Relaxed crystal structures

VW (Fd-3m), relaxed in PBEsol:
{"group": "Fd-3m", "origin": 1, "cell": {"a": 6.12}, "sites": [["V", "8a", 0, 0, 0], ["W", "8b", 0.5, 0.5, 0.5]]}

V3Ru (Fm-3m), relaxed in r2SCAN:
{"group": "Fm-3m", "cell": {"a": 5.945}, "sites": [["Ru", "4a", 0, 0, 0], ["V", "4b", 0.5, 0.5, 0.5], ["V", "8c", 0.25, 0.25, 0.25]]}
